Relaxed structures from a DFT study of the gas-phase reaction Si(CH3)3(OCH3) + Si(OH)(NH2)3 → Si(CH3)3(OSi(NH2)3) + CH3OH; second reactant: a molecular model of a silanol on nitride, surface modeled: silicon nitride

They can include metastable forms and fragments. Learned potentials proposed many of the starting structures.

The products' complex (4 C, 19 H, 3 N, 2 O and 2 Si atoms, singlet), relaxed in ωB97X-D3(BJ):
30
pbc="F F F"
C -3.205 0.567 -1.597
H -4.044 1.058 -1.081
H -3.297 0.781 -2.678
H -3.307 -0.525 -1.45
O -2.003 1.069 -1.051
Si 0.417 -0.928 1.352
C 1.454 -1.845 2.603
H 0.819 -2.346 3.351
H 2.127 -1.154 3.136
H 2.075 -2.613 2.114
C -0.607 0.393 2.173
H 0.033 1.147 2.66
H -1.24 0.9 1.428
H -1.264 -0.045 2.943
C -0.69 -2.122 0.435
H -0.102 -2.89 -0.092
H -1.307 -1.586 -0.302
H -1.371 -2.638 1.132
N 0.762 2.401 -0.65
H -0.244 2.493 -0.645
H 1.218 3.089 -0.073
Si 1.483 0.882 -0.905
N 0.496 0.179 -2.167
H 0.62 -0.815 -2.309
H 0.52 0.649 -3.063
N 3.142 1.169 -1.191
H 3.461 1.853 -1.857
H 3.833 0.466 -0.989
O 1.466 -0.239 0.278
H -1.243 0.648 -1.506

The reactants' complex (4 C, 19 H, 3 N, 2 O and 2 Si atoms, singlet), relaxed in ωB97X-D3(BJ):
30
pbc="F F F"
C -1.448 1.203 -1.443
H -1.444 1.727 -2.414
H -1.879 0.196 -1.585
H -2.093 1.754 -0.743
O -0.141 1.141 -0.896
Si 1.029 0.12 -1.513
C 0.523 -1.656 -1.245
H 1.261 -2.338 -1.697
H 0.48 -1.865 -0.165
H -0.456 -1.884 -1.697
C 2.569 0.523 -0.555
H 3.409 -0.113 -0.879
H 2.862 1.576 -0.692
H 2.399 0.345 0.517
C 1.231 0.463 -3.339
H 2.042 -0.155 -3.757
H 1.483 1.52 -3.52
H 0.314 0.228 -3.902
N 0.469 -0.948 2.444
H 0.435 -1.911 2.745
H 1.295 -0.494 2.807
Si -1.001 -0.038 2.411
N -1.839 0.33 3.859
H -1.675 1.213 4.315
H -2.116 -0.39 4.507
N -2.046 -1.047 1.503
H -3.036 -0.866 1.476
H -1.72 -1.548 0.692
O -0.612 1.452 1.844
H -0.295 1.463 0.924
